Relaxed structures from a DFT study of Si substituting for Al at the coincidence interface of RuAl(110) with N-terminated TiN(111)

They can include metastable forms and reference structures, such as a clean host or a free molecule. Learned potentials proposed many of the starting structures, and made any amorphous part.

A periodic cell (Al77N84Ru78SiTi63), relaxed in r2SCAN with the first 68 atoms held:
303
Lattice="-2.9827 8.4365 0 -17.8964 -4.2182 0 0.0428 -0.6317 20.9972" pbc="T T T"
Ti -6.276 -0.769 17.341
Ti -1.321 0.802 17.264
Ti -15.205 1.019 17.34
Ti -4.257 1.421 17.283
Ti -18.213 1.636 17.342
Ti -11.225 5.445 17.327
Ti -3.301 6.458 17.33
Ti -16.229 -4.036 17.393
Ti -11.24 -2.417 17.398
Ti -17.233 -1.185 17.447
Ti -9.238 -0.168 17.371
Ti -12.188 0.432 17.402
Ti -7.21 2.055 17.411
Ti -16.2 3.789 17.416
Ti -5.223 4.242 17.444
Ti -8.235 4.855 17.353
Ti -6.272 7.06 17.384
Ti -14.247 -1.791 17.511
Ti -10.185 2.658 17.452
Ti -13.209 3.204 17.458
Ti -2.273 3.633 17.485
N -17.883 -4.485 18.329
N -19.894 1.172 18.316
N -3.921 3.05 18.325
N -17.866 3.3 18.32
N -6.909 3.782 18.322
N -18.877 -1.853 18.401
N -2.942 0.342 18.428
N -14.887 2.618 18.404
N -9.933 4.431 18.433
N -4.916 5.973 18.383
N -15.898 -2.361 18.492
N -10.828 -0.698 18.526
N -16.986 0.495 18.493
N -5.899 0.877 18.505
N -8.864 1.602 18.53
N -11.845 2.06 18.506
N -12.892 4.904 18.521
N -12.853 -2.908 18.565
N -7.933 -1.406 18.616
N -13.88 -0.031 18.613
N -7.905 6.545 18.618
Ru -12.301 -0.96 19.931
Ru -15.267 -0.964 19.99
Ru -9.402 -0.799 20.03
Ru -6.415 -0.804 19.986
Al -1.974 1.276 20.005
Ru -18.279 -0.886 20.083
Ru -3.489 -0.833 20.1
Al -13.861 1.266 20.127
Ru -9.4 3.31 20.069
Ru -12.399 3.364 20.076
Al -10.833 5.459 20.068
Al -16.813 -3.007 20.161
Al -10.811 -3.02 20.215
Al -19.839 1.221 20.199
Al -16.813 1.253 20.227
Al -10.934 1.277 20.153
Al -7.927 1.266 20.227
Al -4.974 1.277 20.187
Ru -18.278 3.332 20.22
Ru -3.528 3.348 20.229
Ru -15.349 3.351 20.187
Ru -6.46 3.392 20.171
Al -7.901 5.463 20.235
Al -4.966 5.511 20.235
Ru -3.383 7.598 20.181
Al -13.825 -3.034 20.267
Ru -18.411 -2.357 1.168
Ru -15.411 -2.36 1.22
Ru -12.383 -2.336 1.229
Al -16.874 -0.254 1.248
Al -13.91 -0.26 1.248
Ru -15.364 1.834 1.182
Ru -12.413 1.833 1.158
Ru -9.447 1.834 1.209
Ru -18.371 1.865 1.208
Ru -6.459 1.864 1.22
Ru -3.456 1.894 1.182
Al -13.865 3.971 1.248
Al -10.919 3.966 1.207
Ru -12.385 6.112 1.186
Ru -9.462 6.096 1.155
Ru -6.478 6.094 1.248
Ru -3.478 6.081 1.213
Al -10.931 -0.245 1.266
Al -7.914 -0.24 1.279
Al -4.966 -0.23 1.273
Al -2.026 -0.24 1.26
Al -19.9 3.969 1.309
Al -16.863 3.972 1.32
Al -7.978 3.972 1.276
Al -4.988 3.985 1.348
Al -1.933 3.984 1.269
Al -16.915 -2.358 3.328
Al -13.898 -2.359 3.343
Al -10.897 -2.359 3.337
Ru -15.401 -0.25 3.345
Ru -12.415 -0.249 3.348
Al -19.868 1.87 3.345
Al -16.882 1.866 3.329
Al -13.902 1.858 3.323
Al -10.933 1.857 3.327
Al -7.937 1.862 3.345
Al -4.945 1.871 3.341
Al -1.987 1.868 3.332
Ru -12.403 3.964 3.322
Ru -9.449 3.969 3.333
Al -10.919 6.08 3.33
Al -7.968 6.08 3.333
Al -4.961 6.081 3.347
Ru -18.376 -0.246 3.357
Ru -9.427 -0.249 3.362
Ru -6.446 -0.243 3.354
Ru -3.476 -0.239 3.358
Ru -18.38 3.978 3.372
Ru -15.375 3.969 3.355
Ru -6.466 3.97 3.378
Ru -3.455 3.973 3.372
Ru -3.488 8.197 3.359
Ru -15.401 -2.356 5.435
Ru -12.392 -2.36 5.446
Ru -9.426 -2.362 5.45
Ru -12.424 1.861 5.433
Ru -9.422 1.865 5.43
Ru -9.438 6.079 5.449
Ru -6.458 6.084 5.443
Ru -18.4 -2.351 5.454
Al -13.908 -0.252 5.47
Al -16.891 -0.247 5.485
Al -10.927 -0.246 5.464
Al -7.917 -0.244 5.47
Al -4.966 -0.244 5.475
Al -2 -0.242 5.468
Ru -18.373 1.867 5.468
Ru -15.403 1.86 5.453
Ru -6.434 1.868 5.47
Ru -3.477 1.871 5.482
Al -19.877 3.976 5.464
Al -16.863 3.974 5.476
Al -13.895 3.967 5.474
Al -10.939 3.965 5.465
Al -7.951 3.972 5.463
Al -4.948 3.979 5.476
Al -1.979 3.978 5.484
Ru -3.468 6.084 5.458
Al -16.909 -2.351 7.491
Al -13.879 -2.373 7.469
Al -13.944 1.875 7.511
Al -10.907 1.852 7.469
Al -7.906 1.865 7.524
Al -10.919 6.068 7.531
Al -7.973 6.074 7.524
Al -4.95 6.08 7.537
Al -10.883 -2.357 7.551
Ru -9.411 -0.256 7.554
Ru -6.423 -0.26 7.645
Ru -3.498 -0.277 7.616
Ru -0.513 -0.267 7.575
Ru -18.406 -0.216 7.624
Ru -15.376 -0.244 7.649
Ru -12.432 -0.242 7.633
Al -19.867 1.876 7.557
Al -16.894 1.869 7.569
Al -4.962 1.87 7.594
Al -2.014 1.863 7.558
Ru -12.428 3.948 7.625
Ru -18.363 3.975 7.592
Ru -15.369 3.975 7.646
Ru -9.429 3.971 7.587
Ru -6.435 4.003 7.593
Ru -3.466 4.002 7.645
Al -19.899 4.023 9.535
Ru -18.38 -2.375 9.614
Ru -15.434 -2.316 9.575
Ru -12.488 -2.344 9.605
Al -16.943 -0.269 9.583
Si -13.893 -0.254 9.581
Al -10.852 -0.295 9.572
Al -7.938 -0.259 9.561
Al -2.047 -0.214 9.582
Ru -12.36 1.818 9.574
Ru -9.376 1.814 9.624
Al -10.881 3.909 9.619
Al -7.914 3.938 9.57
Al -4.904 3.927 9.644
Ru -9.375 -2.398 9.699
Al -5.01 -0.257 9.728
Ru -15.405 1.836 9.713
Ru -3.44 1.838 9.722
Ru -6.438 1.895 9.725
Al -1.976 3.934 9.676
Al -16.912 4.003 9.652
Ru -18.461 1.95 9.811
Al -13.869 3.937 9.798
Ru -9.432 6.004 9.811
Ru -6.437 6.003 9.767
Ru -3.536 6.164 9.866
N -7.938 -1.34 11.179
N -0.004 -0.316 11.229
N -1.964 5.238 11.185
N -7.912 6.613 11.18
N -2.949 0.301 11.276
N -16.753 0.488 11.306
N -3.997 3.146 11.292
N -17.836 3.349 11.304
N -6.979 3.603 11.268
N -9.948 4.327 11.29
N -5.012 5.904 11.269
N -18.852 -1.625 11.39
N -10.93 -0.764 11.414
N -13.848 -0.199 11.386
N -5.912 0.774 11.364
N -14.867 2.851 11.389
N -12.903 4.864 11.37
N -12.872 -2.972 11.461
N -15.874 -2.316 11.473
N -8.936 1.424 11.477
N -11.923 2.164 11.469
Ti -13.574 1.579 12.286
Ti -2.633 2.003 12.339
Ti -5.657 2.547 12.345
Ti -19.49 2.779 12.287
Ti -14.528 -3.41 12.4
Ti -17.538 -2.8 12.383
Ti -9.574 -1.853 12.415
Ti -7.609 0.351 12.441
Ti -10.623 0.967 12.35
Ti -16.506 2.169 12.351
Ti -8.634 3.151 12.383
Ti -3.653 4.774 12.396
Ti -6.603 5.373 12.426
Ti -4.602 7.625 12.398
Ti -12.54 -1.259 12.456
Ti -15.538 -0.653 12.462
Ti -4.618 -0.238 12.467
Ti -18.533 -0.031 12.459
Ti -11.588 3.786 12.521
Ti -14.522 4.404 12.536
Ti -9.567 5.975 12.455
N -1.314 0.844 13.64
N -18.191 1.665 13.629
N -2.296 3.66 13.648
N -5.278 4.23 13.637
N -3.287 6.456 13.607
N -6.276 7.036 13.641
N -16.222 -4.013 13.67
N -11.22 -2.376 13.746
N -14.209 -1.8 13.733
N -17.198 -1.176 13.69
N -6.278 -0.795 13.684
N -9.251 -0.189 13.716
N -12.23 0.428 13.726
N -15.194 1.046 13.684
N -4.286 1.442 13.656
N -7.262 2.022 13.681
N -10.239 2.626 13.715
N -13.213 3.226 13.74
N -16.203 3.838 13.734
N -8.252 4.835 13.65
N -11.228 5.466 13.693
Ti -17.865 -4.543 14.818
Ti -2.969 0.263 14.841
Ti -15.879 -2.302 14.931
Ti -18.874 -1.709 14.866
Ti -7.905 -1.325 14.908
Ti -10.864 -0.723 14.927
Ti -13.874 -0.127 14.926
Ti -16.869 0.496 14.896
Ti -5.947 0.878 14.888
Ti -19.864 1.121 14.858
Ti -8.916 1.498 14.927
Ti -11.904 2.095 14.935
Ti -14.859 2.696 14.925
Ti -3.943 3.111 14.859
Ti -17.856 3.295 14.864
Ti -6.929 3.709 14.868
Ti -9.896 4.328 14.909
Ti -4.981 5.929 14.867
Ti -7.939 6.531 14.888
Ti -12.892 -2.9 14.976
Ti -12.876 4.945 14.954
N -1.642 -0.852 16.046
N -14.533 -3.432 16.127
N -17.535 -2.849 16.061
N -4.616 -0.258 16.103
N -18.536 -0.058 16.099
N -7.592 0.371 16.145
N -13.547 1.546 16.147
N -2.63 1.98 16.052
N -16.541 2.165 16.104
N -5.605 2.58 16.081
N -19.529 2.794 16.052
N -8.582 3.184 16.116
N -11.559 3.764 16.139
N -3.62 4.778 16.057
N -6.594 5.396 16.08
N -9.565 6.001 16.111
N -9.568 -1.829 16.154
N -12.556 -1.247 16.187
N -15.545 -0.674 16.164
N -10.565 0.977 16.158
N -14.53 4.362 16.155

A periodic cell (Al77N84Ru78SiTi63), relaxed in r2SCAN with the first 68 atoms held:
303
Lattice="-2.9827 8.4365 0 -17.8964 -4.2182 0 0.0428 -0.6317 20.9972" pbc="T T T"
Ti -6.276 -0.769 17.341
Ti -1.321 0.802 17.264
Ti -15.205 1.019 17.34
Ti -4.257 1.421 17.283
Ti -18.213 1.636 17.342
Ti -11.225 5.445 17.327
Ti -3.301 6.458 17.33
Ti -16.229 -4.036 17.393
Ti -11.24 -2.417 17.398
Ti -17.233 -1.185 17.447
Ti -9.238 -0.168 17.371
Ti -12.188 0.432 17.402
Ti -7.21 2.055 17.411
Ti -16.2 3.789 17.416
Ti -5.223 4.242 17.444
Ti -8.235 4.855 17.353
Ti -6.272 7.06 17.384
Ti -14.247 -1.791 17.511
Ti -10.185 2.658 17.452
Ti -13.209 3.204 17.458
Ti -2.273 3.633 17.485
N -17.883 -4.485 18.329
N -19.894 1.172 18.316
N -3.921 3.05 18.325
N -17.866 3.3 18.32
N -6.909 3.782 18.322
N -18.877 -1.853 18.401
N -2.942 0.342 18.428
N -14.887 2.618 18.404
N -9.933 4.431 18.433
N -4.916 5.973 18.383
N -15.898 -2.361 18.492
N -10.828 -0.698 18.526
N -16.986 0.495 18.493
N -5.899 0.877 18.505
N -8.864 1.602 18.53
N -11.845 2.06 18.506
N -12.892 4.904 18.521
N -12.853 -2.908 18.565
N -7.933 -1.406 18.616
N -13.88 -0.031 18.613
N -7.905 6.545 18.618
Ru -12.301 -0.96 19.931
Ru -15.267 -0.964 19.99
Ru -9.402 -0.799 20.03
Ru -6.415 -0.804 19.986
Al -1.974 1.276 20.005
Ru -18.279 -0.886 20.083
Ru -3.489 -0.833 20.1
Al -13.861 1.266 20.127
Ru -9.4 3.31 20.069
Ru -12.399 3.364 20.076
Al -10.833 5.459 20.068
Al -16.813 -3.007 20.161
Al -10.811 -3.02 20.215
Al -19.839 1.221 20.199
Al -16.813 1.253 20.227
Al -10.934 1.277 20.153
Al -7.927 1.266 20.227
Al -4.974 1.277 20.187
Ru -18.278 3.332 20.22
Ru -3.528 3.348 20.229
Ru -15.349 3.351 20.187
Ru -6.46 3.392 20.171
Al -7.901 5.463 20.235
Al -4.966 5.511 20.235
Ru -3.383 7.598 20.181
Al -13.825 -3.034 20.267
Ru -18.412 -2.355 1.169
Ru -15.411 -2.358 1.219
Ru -12.382 -2.333 1.229
Al -16.875 -0.253 1.247
Al -13.909 -0.258 1.246
Ru -15.364 1.835 1.181
Ru -12.412 1.835 1.158
Ru -9.446 1.837 1.21
Ru -18.371 1.867 1.207
Ru -6.459 1.866 1.221
Ru -3.456 1.896 1.183
Al -13.864 3.973 1.246
Al -10.918 3.968 1.208
Ru -12.385 6.114 1.185
Ru -9.461 6.1 1.155
Ru -6.479 6.096 1.248
Ru -3.479 6.082 1.212
Al -10.929 -0.243 1.265
Al -7.914 -0.237 1.275
Al -4.965 -0.227 1.273
Al -2.026 -0.238 1.259
Al -19.902 3.971 1.308
Al -16.863 3.974 1.319
Al -7.979 3.974 1.275
Al -4.989 3.987 1.347
Al -1.933 3.986 1.266
Al -16.915 -2.354 3.326
Al -13.898 -2.355 3.342
Al -10.896 -2.354 3.337
Ru -15.402 -0.246 3.34
Ru -12.413 -0.245 3.344
Al -19.872 1.874 3.342
Al -16.883 1.869 3.328
Al -13.9 1.861 3.321
Al -10.933 1.862 3.327
Al -7.928 1.867 3.349
Al -1.994 1.872 3.337
Ru -12.403 3.969 3.32
Ru -9.446 3.973 3.334
Al -10.915 6.084 3.328
Al -7.967 6.086 3.334
Al -4.963 6.084 3.347
Ru -18.38 -0.242 3.354
Ru -9.423 -0.244 3.36
Ru -6.449 -0.235 3.351
Ru -3.474 -0.229 3.357
Al -4.947 1.875 3.351
Ru -18.38 3.981 3.369
Ru -15.375 3.974 3.353
Ru -6.468 3.97 3.376
Ru -3.455 3.973 3.369
Ru -3.491 8.201 3.359
Ru -15.4 -2.354 5.432
Ru -12.393 -2.355 5.444
Ru -9.42 -2.355 5.446
Ru -18.407 -2.345 5.446
Al -4.969 -0.262 5.445
Ru -15.401 1.869 5.447
Ru -12.425 1.868 5.431
Ru -9.412 1.871 5.422
Al -4.95 4.008 5.447
Al -16.899 -0.241 5.473
Al -13.908 -0.247 5.46
Al -10.918 -0.24 5.457
Al -7.907 -0.235 5.472
Al -2.008 -0.23 5.467
Ru -18.381 1.872 5.462
Ru -6.404 1.871 5.518
Ru -3.512 1.879 5.532
Al -19.882 3.984 5.459
Al -16.865 3.98 5.474
Al -13.892 3.974 5.472
Al -10.936 3.969 5.461
Al -7.939 3.975 5.463
Al -1.99 3.981 5.483
Ru -9.437 6.082 5.453
Ru -6.458 6.092 5.451
Ru -3.47 6.092 5.462
Al -10.872 -2.354 7.542
Al -16.92 -2.348 7.482
Al -13.878 -2.345 7.494
Al -13.949 1.86 7.533
Al -10.889 1.858 7.454
Al -7.936 1.872 7.526
Al -10.909 6.08 7.531
Al -7.962 6.086 7.525
Al -4.962 6.088 7.538
Ru -9.396 -0.254 7.555
Ru -0.523 -0.263 7.571
Ru -18.422 -0.206 7.619
Ru -15.41 -0.24 7.593
Ru -12.402 -0.237 7.589
Ru -6.391 -0.21 7.646
Ru -3.53 -0.219 7.609
Al -19.879 1.877 7.555
Al -16.906 1.881 7.553
Si -4.963 1.886 7.582
Al -1.984 1.873 7.552
Ru -18.37 3.983 7.581
Ru -15.369 3.983 7.633
Ru -12.424 3.951 7.62
Ru -9.417 3.983 7.581
Ru -6.405 3.97 7.587
Ru -3.5 3.968 7.641
Al -19.911 4.028 9.528
Ru -18.389 -2.362 9.615
Ru -12.456 -2.382 9.619
Ru -15.46 -2.338 9.577
Al -16.927 -0.259 9.568
Al -10.869 -0.298 9.56
Al -13.899 -0.227 9.596
Al -7.928 -0.242 9.567
Al -2.059 -0.199 9.57
Ru -9.377 1.82 9.632
Ru -12.312 1.864 9.567
Al -10.864 3.934 9.608
Al -7.899 3.933 9.563
Al -16.924 4.003 9.637
Ru -9.364 -2.39 9.697
Ru -3.466 1.85 9.67
Ru -15.459 1.879 9.712
Ru -6.38 1.899 9.651
Al -1.984 3.942 9.667
Al -4.906 3.964 9.679
Al -5.002 -0.261 9.767
Ru -18.473 1.957 9.801
Al -13.867 3.938 9.789
Ru -9.423 6.016 9.805
Ru -6.442 6.016 9.754
Ru -3.541 6.174 9.86
N -7.935 -1.34 11.175
N -0.011 -0.318 11.225
N -1.963 5.241 11.179
N -7.913 6.615 11.187
N -2.97 0.307 11.258
N -16.756 0.493 11.305
N -5.928 0.779 11.35
N -3.996 3.143 11.281
N -17.841 3.35 11.303
N -6.973 3.597 11.258
N -9.942 4.329 11.289
N -5.015 5.894 11.264
N -18.856 -1.627 11.393
N -10.929 -0.768 11.41
N -14.862 2.841 11.396
N -12.9 4.864 11.366
N -12.873 -2.966 11.468
N -15.877 -2.314 11.476
N -13.846 -0.184 11.479
N -8.922 1.417 11.475
N -11.921 2.154 11.472
Ti -10.614 0.964 12.347
Ti -13.569 1.574 12.309
Ti -2.638 2.002 12.327
Ti -5.66 2.541 12.338
Ti -19.492 2.781 12.286
Ti -14.528 -3.412 12.403
Ti -17.54 -2.799 12.385
Ti -9.57 -1.855 12.412
Ti -16.507 2.174 12.35
Ti -8.628 3.149 12.381
Ti -3.652 4.775 12.398
Ti -6.604 5.374 12.419
Ti -4.604 7.621 12.392
Ti -12.54 -1.251 12.466
Ti -15.527 -0.647 12.453
Ti -4.62 -0.239 12.478
Ti -18.535 -0.029 12.456
Ti -7.608 0.346 12.457
Ti -11.585 3.785 12.511
Ti -14.522 4.404 12.531
Ti -9.565 5.973 12.455
N -1.318 0.843 13.634
N -18.194 1.664 13.629
N -2.298 3.659 13.645
N -5.279 4.23 13.634
N -8.251 4.834 13.649
N -3.289 6.456 13.603
N -6.276 7.036 13.638
N -16.224 -4.014 13.668
N -11.217 -2.378 13.749
N -14.211 -1.805 13.744
N -17.199 -1.176 13.691
N -6.278 -0.795 13.684
N -9.252 -0.191 13.717
N -12.222 0.427 13.738
N -15.202 1.046 13.697
N -4.288 1.444 13.652
N -7.261 2.022 13.681
N -10.235 2.625 13.713
N -13.211 3.226 13.742
N -16.204 3.838 13.735
N -11.227 5.463 13.692
Ti -17.869 -4.544 14.814
Ti -2.97 0.265 14.838
Ti -15.883 -2.305 14.933
Ti -18.882 -1.71 14.866
Ti -7.903 -1.325 14.909
Ti -10.86 -0.723 14.928
Ti -13.875 -0.131 14.937
Ti -16.871 0.494 14.897
Ti -5.948 0.879 14.889
Ti -19.868 1.12 14.858
Ti -8.915 1.497 14.928
Ti -11.902 2.094 14.937
Ti -14.861 2.698 14.928
Ti -3.943 3.11 14.855
Ti -17.859 3.293 14.863
Ti -6.927 3.709 14.866
Ti -9.895 4.327 14.907
Ti -4.985 5.932 14.863
Ti -7.939 6.531 14.886
Ti -12.892 -2.905 14.979
Ti -12.874 4.943 14.954
N -1.644 -0.852 16.045
N -14.534 -3.433 16.127
N -17.538 -2.85 16.06
N -4.616 -0.258 16.103
N -18.539 -0.058 16.099
N -7.591 0.371 16.146
N -13.547 1.546 16.148
N -2.632 1.98 16.052
N -16.542 2.165 16.105
N -5.606 2.58 16.08
N -19.531 2.794 16.051
N -8.581 3.185 16.115
N -11.557 3.763 16.139
N -3.622 4.779 16.055
N -6.594 5.395 16.079
N -9.565 6 16.111
N -9.567 -1.83 16.155
N -12.555 -1.249 16.189
N -15.547 -0.675 16.166
N -10.564 0.976 16.159
N -14.529 4.362 16.157

A periodic cell (Al77N84Ru78SiTi63), relaxed in r2SCAN with the first 68 atoms held:
303
Lattice="-2.9827 8.4365 0 -17.8964 -4.2182 0 0.0428 -0.6317 20.9972" pbc="T T T"
Ti -6.276 -0.769 17.341
Ti -1.321 0.802 17.264
Ti -15.205 1.019 17.34
Ti -4.257 1.421 17.283
Ti -18.213 1.636 17.342
Ti -11.225 5.445 17.327
Ti -3.301 6.458 17.33
Ti -16.229 -4.036 17.393
Ti -11.24 -2.417 17.398
Ti -17.233 -1.185 17.447
Ti -9.238 -0.168 17.371
Ti -12.188 0.432 17.402
Ti -7.21 2.055 17.411
Ti -16.2 3.789 17.416
Ti -5.223 4.242 17.444
Ti -8.235 4.855 17.353
Ti -6.272 7.06 17.384
Ti -14.247 -1.791 17.511
Ti -10.185 2.658 17.452
Ti -13.209 3.204 17.458
Ti -2.273 3.633 17.485
N -17.883 -4.485 18.329
N -19.894 1.172 18.316
N -3.921 3.05 18.325
N -17.866 3.3 18.32
N -6.909 3.782 18.322
N -18.877 -1.853 18.401
N -2.942 0.342 18.428
N -14.887 2.618 18.404
N -9.933 4.431 18.433
N -4.916 5.973 18.383
N -15.898 -2.361 18.492
N -10.828 -0.698 18.526
N -16.986 0.495 18.493
N -5.899 0.877 18.505
N -8.864 1.602 18.53
N -11.845 2.06 18.506
N -12.892 4.904 18.521
N -12.853 -2.908 18.565
N -7.933 -1.406 18.616
N -13.88 -0.031 18.613
N -7.905 6.545 18.618
Ru -12.301 -0.96 19.931
Ru -15.267 -0.964 19.99
Ru -9.402 -0.799 20.03
Ru -6.415 -0.804 19.986
Al -1.974 1.276 20.005
Ru -18.279 -0.886 20.083
Ru -3.489 -0.833 20.1
Al -13.861 1.266 20.127
Ru -9.4 3.31 20.069
Ru -12.399 3.364 20.076
Al -10.833 5.459 20.068
Al -16.813 -3.007 20.161
Al -10.811 -3.02 20.215
Al -19.839 1.221 20.199
Al -16.813 1.253 20.227
Al -10.934 1.277 20.153
Al -7.927 1.266 20.227
Al -4.974 1.277 20.187
Ru -18.278 3.332 20.22
Ru -3.528 3.348 20.229
Ru -15.349 3.351 20.187
Ru -6.46 3.392 20.171
Al -7.901 5.463 20.235
Al -4.966 5.511 20.235
Ru -3.383 7.598 20.181
Al -13.825 -3.034 20.267
Ru -18.412 -2.353 1.168
Ru -15.412 -2.355 1.22
Ru -12.383 -2.333 1.229
Al -16.875 -0.25 1.248
Al -13.909 -0.256 1.245
Ru -15.365 1.837 1.183
Ru -12.413 1.837 1.159
Ru -9.448 1.837 1.208
Ru -18.372 1.868 1.208
Ru -6.459 1.868 1.219
Ru -3.456 1.897 1.181
Al -13.864 3.975 1.245
Al -10.92 3.969 1.207
Ru -12.385 6.115 1.185
Ru -9.462 6.099 1.155
Ru -6.479 6.097 1.247
Ru -3.478 6.085 1.214
Al -10.932 -0.242 1.265
Al -7.914 -0.236 1.277
Al -4.966 -0.227 1.271
Al -2.026 -0.236 1.261
Al -19.902 3.974 1.308
Al -16.864 3.975 1.319
Al -7.979 3.975 1.275
Al -4.988 3.989 1.348
Al -1.935 3.988 1.266
Al -13.902 -2.353 3.344
Al -10.901 -2.352 3.337
Al -16.914 -2.348 3.33
Ru -15.399 -0.239 3.339
Ru -12.417 -0.243 3.345
Al -16.884 1.872 3.337
Al -13.908 1.864 3.327
Al -10.935 1.863 3.326
Al -7.937 1.868 3.342
Al -4.946 1.878 3.34
Al -1.988 1.875 3.331
Ru -12.406 3.971 3.321
Ru -9.45 3.974 3.331
Al -10.919 6.086 3.327
Al -7.97 6.086 3.332
Al -4.961 6.089 3.345
Ru -18.382 -0.234 3.352
Ru -9.426 -0.243 3.358
Ru -6.447 -0.237 3.352
Ru -3.478 -0.231 3.357
Al -19.865 1.878 3.351
Ru -18.384 3.981 3.369
Ru -15.375 3.973 3.351
Ru -6.467 3.977 3.376
Ru -3.455 3.981 3.372
Ru -3.487 8.205 3.36
Ru -9.428 -2.353 5.444
Ru -15.4 -2.348 5.445
Ru -12.398 -2.346 5.448
Al -16.898 -0.258 5.446
Ru -12.433 1.875 5.427
Ru -9.42 1.876 5.426
Al -16.866 4.011 5.449
Ru -9.44 6.088 5.448
Ru -6.459 6.094 5.442
Ru -18.404 -2.341 5.454
Al -13.918 -0.235 5.462
Al -10.924 -0.233 5.455
Al -7.918 -0.235 5.468
Al -4.968 -0.234 5.473
Al -2.003 -0.232 5.465
Ru -18.348 1.88 5.51
Ru -15.434 1.879 5.492
Ru -6.436 1.877 5.469
Ru -3.479 1.883 5.48
Al -19.873 3.985 5.466
Al -13.904 3.977 5.475
Al -10.941 3.975 5.462
Al -7.95 3.983 5.46
Al -4.95 3.991 5.473
Al -1.977 3.994 5.484
Ru -3.466 6.097 5.456
Al -10.884 -2.357 7.54
Al -16.91 -2.336 7.484
Al -13.889 -2.337 7.5
Si -16.901 1.89 7.532
Al -13.92 1.871 7.534
Al -10.902 1.862 7.455
Al -7.907 1.875 7.524
Al -10.922 6.077 7.529
Al -7.972 6.086 7.522
Al -4.953 6.097 7.535
Ru -6.425 -0.25 7.644
Ru -3.501 -0.264 7.612
Ru -15.442 -0.181 7.592
Ru -12.414 -0.236 7.587
Ru -9.408 -0.248 7.552
Ru -0.514 -0.243 7.572
Ru -18.385 -0.147 7.618
Al -19.907 1.895 7.564
Al -4.966 1.881 7.593
Al -2.018 1.887 7.551
Ru -18.335 3.94 7.589
Ru -15.404 3.951 7.63
Ru -12.435 3.958 7.62
Ru -9.428 3.983 7.583
Ru -6.436 4.014 7.592
Ru -3.47 4.015 7.641
Al -19.908 4.043 9.53
Ru -12.453 -2.373 9.61
Ru -18.395 -2.335 9.597
Ru -15.465 -2.326 9.571
Al -16.931 -0.272 9.594
Al -10.876 -0.289 9.554
Al -13.916 -0.217 9.593
Al -7.943 -0.248 9.563
Al -2.049 -0.194 9.575
Ru -9.38 1.824 9.624
Ru -15.522 1.899 9.648
Ru -12.315 1.862 9.575
Al -10.875 3.936 9.609
Al -7.913 3.949 9.572
Al -4.907 3.942 9.646
Ru -9.376 -2.387 9.701
Al -5.01 -0.242 9.726
Ru -6.44 1.906 9.726
Ru -3.441 1.854 9.717
Al -16.928 4.047 9.679
Al -1.979 3.963 9.656
Ru -18.452 1.967 9.771
Al -13.881 3.934 9.786
Ru -9.429 6.016 9.809
Ru -6.44 6.019 9.765
Ru -3.544 6.189 9.871
N -7.937 -1.337 11.177
N 0 -0.335 11.235
N -19.838 1.022 11.172
N -7.913 6.611 11.183
N -2.949 0.303 11.271
N -16.759 0.483 11.318
N -3.994 3.148 11.29
N -17.841 3.344 11.307
N -6.98 3.601 11.269
N -9.944 4.329 11.288
N -5.017 5.895 11.271
N -18.847 -1.639 11.397
N -10.929 -0.774 11.402
N -5.91 0.775 11.36
N -14.862 2.825 11.366
N -12.902 4.861 11.364
N -12.879 -2.977 11.459
N -15.871 -2.323 11.479
N -13.845 -0.179 11.476
N -8.933 1.421 11.473
N -11.92 2.153 11.475
Ti -10.619 0.959 12.348
Ti -13.568 1.572 12.319
Ti -2.628 2.001 12.336
Ti -16.499 2.165 12.344
Ti -5.655 2.546 12.343
Ti -19.485 2.77 12.282
Ti -14.526 -3.416 12.416
Ti -17.534 -2.807 12.379
Ti -9.572 -1.858 12.414
Ti -15.52 -0.652 12.449
Ti -7.608 0.349 12.442
Ti -8.633 3.149 12.384
Ti -3.652 4.771 12.392
Ti -6.602 5.371 12.424
Ti -4.6 7.619 12.392
Ti -12.542 -1.258 12.46
Ti -4.617 -0.24 12.467
Ti -18.529 -0.039 12.463
Ti -11.586 3.784 12.51
Ti -14.523 4.398 12.523
Ti -9.565 5.974 12.455
N -1.314 0.839 13.639
N -18.191 1.659 13.632
N -2.295 3.657 13.647
N -5.278 4.229 13.636
N -3.287 6.452 13.605
N -6.275 7.035 13.64
N -16.221 -4.02 13.672
N -11.22 -2.383 13.743
N -14.208 -1.807 13.744
N -17.195 -1.183 13.693
N -6.277 -0.795 13.684
N -9.25 -0.192 13.714
N -12.221 0.423 13.736
N -15.201 1.042 13.696
N -4.285 1.441 13.655
N -7.261 2.021 13.68
N -10.237 2.624 13.715
N -13.213 3.224 13.739
N -16.201 3.833 13.731
N -8.252 4.833 13.65
N -11.227 5.462 13.691
Ti -17.864 -4.547 14.816
Ti -2.97 0.261 14.841
Ti -15.882 -2.307 14.934
Ti -18.879 -1.714 14.869
Ti -7.905 -1.326 14.907
Ti -10.862 -0.725 14.925
Ti -13.873 -0.134 14.935
Ti -16.868 0.491 14.897
Ti -5.949 0.877 14.888
Ti -19.865 1.116 14.86
Ti -8.914 1.495 14.927
Ti -11.901 2.094 14.937
Ti -14.862 2.699 14.926
Ti -3.94 3.11 14.856
Ti -17.856 3.288 14.865
Ti -6.929 3.708 14.868
Ti -9.897 4.327 14.907
Ti -4.982 5.928 14.866
Ti -7.939 6.53 14.888
Ti -12.889 -2.909 14.978
Ti -12.875 4.939 14.951
N -1.643 -0.853 16.046
N -14.532 -3.436 16.127
N -17.536 -2.851 16.061
N -4.616 -0.259 16.103
N -18.537 -0.06 16.099
N -7.591 0.37 16.145
N -13.547 1.545 16.148
N -2.631 1.978 16.053
N -16.54 2.162 16.105
N -5.606 2.579 16.08
N -19.529 2.792 16.052
N -8.582 3.184 16.115
N -11.557 3.762 16.139
N -3.62 4.777 16.056
N -6.594 5.395 16.079
N -9.566 6 16.111
N -9.567 -1.831 16.153
N -12.554 -1.25 16.188
N -15.545 -0.676 16.167
N -10.565 0.974 16.158
N -14.528 4.36 16.156
